Relaxed structures: Ni(001) on SnO2(110) (rutile structure)

The metal film is strained to fit the substrate, and the learned potential PET-MAD placed it. DFT then relaxed the substrate's upper half and the film's two nearest planes, with the rest of the film rigid.

The strained film alone (60 Ni atoms), relaxed in r2SCAN+rVV10:
60
Lattice="-6.7118 3.1974 0 -6.7118 -9.5923 0 0 0 27.1583" pbc="T T F"
Ni -0.02 -0.002 16.129
Ni -2.25 1.062 16.131
Ni -4.503 2.129 16.13
Ni -6.98 -7.118 16.428
Ni -9.221 -6.064 16.429
Ni -11.459 -4.992 16.432
Ni -6.056 -4.84 16.438
Ni -8.296 -3.788 16.431
Ni -2.919 -3.688 16.439
Ni -10.533 -2.717 16.441
Ni -5.152 -2.616 16.426
Ni -7.392 -1.564 16.435
Ni -2.002 -1.409 16.431
Ni -4.244 -0.341 16.428
Ni -6.482 0.718 16.427
Ni -5.381 -6.419 18.141
Ni -7.619 -5.355 18.139
Ni -9.855 -4.29 18.141
Ni -4.49 -4.267 18.148
Ni -8.966 -2.137 18.149
Ni -3.604 -2.114 18.14
Ni -5.84 -1.048 18.141
Ni -8.077 0.017 18.142
Ni -6.29 -8.537 18.213
Ni -8.527 -7.471 18.213
Ni -10.765 -6.407 18.213
Ni -6.728 -3.202 18.152
Ni -2.695 0.004 18.213
Ni -4.932 1.069 18.213
Ni -7.169 2.134 18.213
Ni -6.953 -6.932 19.974
Ni -9.19 -5.866 19.974
Ni -11.428 -4.8 19.974
Ni -6.058 -4.8 19.974
Ni -8.295 -3.734 19.974
Ni -2.926 -3.734 19.974
Ni -10.533 -2.668 19.974
Ni -5.163 -2.669 19.974
Ni -7.4 -1.603 19.974
Ni -2.031 -1.603 19.974
Ni -4.268 -0.537 19.974
Ni -6.506 0.529 19.974
Ni -1.136 0.529 19.974
Ni -3.373 1.595 19.974
Ni -5.611 2.661 19.974
Ni -6.282 -8.53 21.707
Ni -8.519 -7.465 21.707
Ni -10.756 -6.399 21.707
Ni -5.387 -6.399 21.707
Ni -7.624 -5.333 21.707
Ni -9.861 -4.267 21.707
Ni -4.492 -4.267 21.707
Ni -6.729 -3.201 21.707
Ni -8.966 -2.136 21.707
Ni -3.597 -2.136 21.707
Ni -5.834 -1.07 21.707
Ni -8.072 -0.004 21.707
Ni -2.702 -0.004 21.707
Ni -4.939 1.062 21.707
Ni -7.177 2.128 21.707

The substrate's slab alone (48 O and 24 Sn atoms), relaxed in r2SCAN+rVV10:
72
Lattice="-6.7118 3.1974 0 -6.7118 -9.5923 0 0 0 27.1583" pbc="T T F"
O -10.069 -6.395 5.5
O -10.069 -3.197 5.5
O -3.357 -3.197 5.5
O -3.357 0 5.5
O -7.956 -7.994 6.657
O -12.18 -4.796 6.657
Sn -10.068 -4.796 6.672
O -7.956 -4.796 6.657
O -5.468 -4.796 6.657
Sn -3.356 -4.796 6.672
O -7.956 -1.599 6.657
O -5.468 -1.599 6.657
Sn -3.356 -1.599 6.672
O -1.244 -1.599 6.657
O -5.468 1.599 6.657
Sn -3.356 1.599 6.672
Sn -6.712 -6.395 6.886
Sn -6.712 -3.198 6.886
Sn -6.712 0 6.886
Sn 0 0 6.886
O -10.067 -6.395 8.12
O -10.067 -3.198 8.12
O -3.355 -3.198 8.12
O -3.355 0 8.12
O -6.712 -6.395 8.879
O -6.712 -3.197 8.879
O -6.712 0 8.879
O 0 0 8.879
O -8.764 -7.994 10.178
Sn -6.712 -7.994 10.178
Sn -10.068 -6.395 10.178
O -11.371 -4.796 10.178
O -8.764 -4.796 10.178
Sn -6.712 -4.796 10.178
O -4.66 -4.796 10.178
Sn -10.068 -3.197 10.178
Sn -3.356 -3.197 10.178
O -8.764 -1.599 10.178
Sn -6.712 -1.599 10.178
O -4.66 -1.599 10.178
O -2.052 -1.599 10.178
Sn -3.356 0 10.178
Sn -6.712 1.599 10.178
O -4.66 1.599 10.178
O -6.712 -6.395 11.476
O -6.712 -3.197 11.476
O -6.712 0 11.476
O 0 0 11.476
O -10.069 -6.395 12.235
O -10.069 -3.197 12.235
O -3.357 -3.197 12.235
O -3.357 0 12.235
Sn -6.713 -6.395 13.468
Sn -6.713 -3.197 13.468
Sn -6.713 0 13.468
Sn -0.001 0 13.468
O -7.957 -7.994 13.697
O -12.181 -4.796 13.698
Sn -10.069 -4.796 13.682
O -7.957 -4.796 13.697
O -5.469 -4.796 13.698
Sn -3.357 -4.796 13.682
O -7.957 -1.599 13.697
O -5.469 -1.599 13.698
Sn -3.357 -1.599 13.682
O -1.246 -1.599 13.697
O -5.469 1.599 13.698
Sn -3.357 1.599 13.682
O -10.068 -6.395 14.854
O -10.068 -3.197 14.854
O -3.357 -3.197 14.854
O -3.357 0 14.854

The strained film alone (60 Ni atoms), relaxed in r2SCAN+rVV10:
60
Lattice="-6.7118 3.1974 0 -6.7118 -9.5923 0 0 0 27.1583" pbc="T T F"
Ni -5.544 -7.753 17.032
Ni -7.781 -6.687 17.032
Ni -10.018 -5.622 17.032
Ni -4.649 -5.622 17.032
Ni -6.886 -4.556 17.032
Ni -9.123 -3.49 17.032
Ni -3.754 -3.49 17.032
Ni -5.991 -2.424 17.032
Ni -8.228 -1.358 17.032
Ni -2.859 -1.358 17.032
Ni -5.096 -0.293 17.032
Ni -7.333 0.773 17.032
Ni -1.964 0.773 17.032
Ni -4.201 1.839 17.032
Ni -6.438 2.905 17.032
Ni -7.11 -8.286 18.759
Ni -9.347 -7.22 18.759
Ni -11.584 -6.154 18.759
Ni -6.215 -6.154 18.759
Ni -8.452 -5.089 18.759
Ni -10.689 -4.023 18.759
Ni -5.32 -4.023 18.759
Ni -7.557 -2.957 18.759
Ni -2.188 -2.957 18.759
Ni -9.794 -1.891 18.759
Ni -4.425 -1.891 18.759
Ni -6.662 -0.825 18.759
Ni -1.293 -0.825 18.759
Ni -3.53 0.24 18.759
Ni -5.767 1.306 18.759
Ni -5.544 -7.754 20.567
Ni -7.782 -6.688 20.567
Ni -10.019 -5.622 20.567
Ni -4.649 -5.622 20.567
Ni -6.886 -4.556 20.567
Ni -9.124 -3.491 20.567
Ni -3.754 -3.491 20.567
Ni -5.992 -2.425 20.567
Ni -8.229 -1.359 20.567
Ni -2.86 -1.359 20.567
Ni -5.097 -0.293 20.567
Ni -7.334 0.773 20.567
Ni -1.965 0.773 20.567
Ni -4.202 1.838 20.567
Ni -6.439 2.904 20.567
Ni -7.11 -8.287 22.3
Ni -9.348 -7.221 22.3
Ni -11.585 -6.155 22.3
Ni -6.215 -6.155 22.3
Ni -8.453 -5.089 22.3
Ni -10.69 -4.023 22.3
Ni -5.32 -4.023 22.3
Ni -7.558 -2.958 22.3
Ni -2.188 -2.958 22.3
Ni -9.795 -1.892 22.3
Ni -4.425 -1.892 22.3
Ni -6.663 -0.826 22.3
Ni -1.293 -0.826 22.3
Ni -3.531 0.24 22.3
Ni -5.768 1.306 22.3
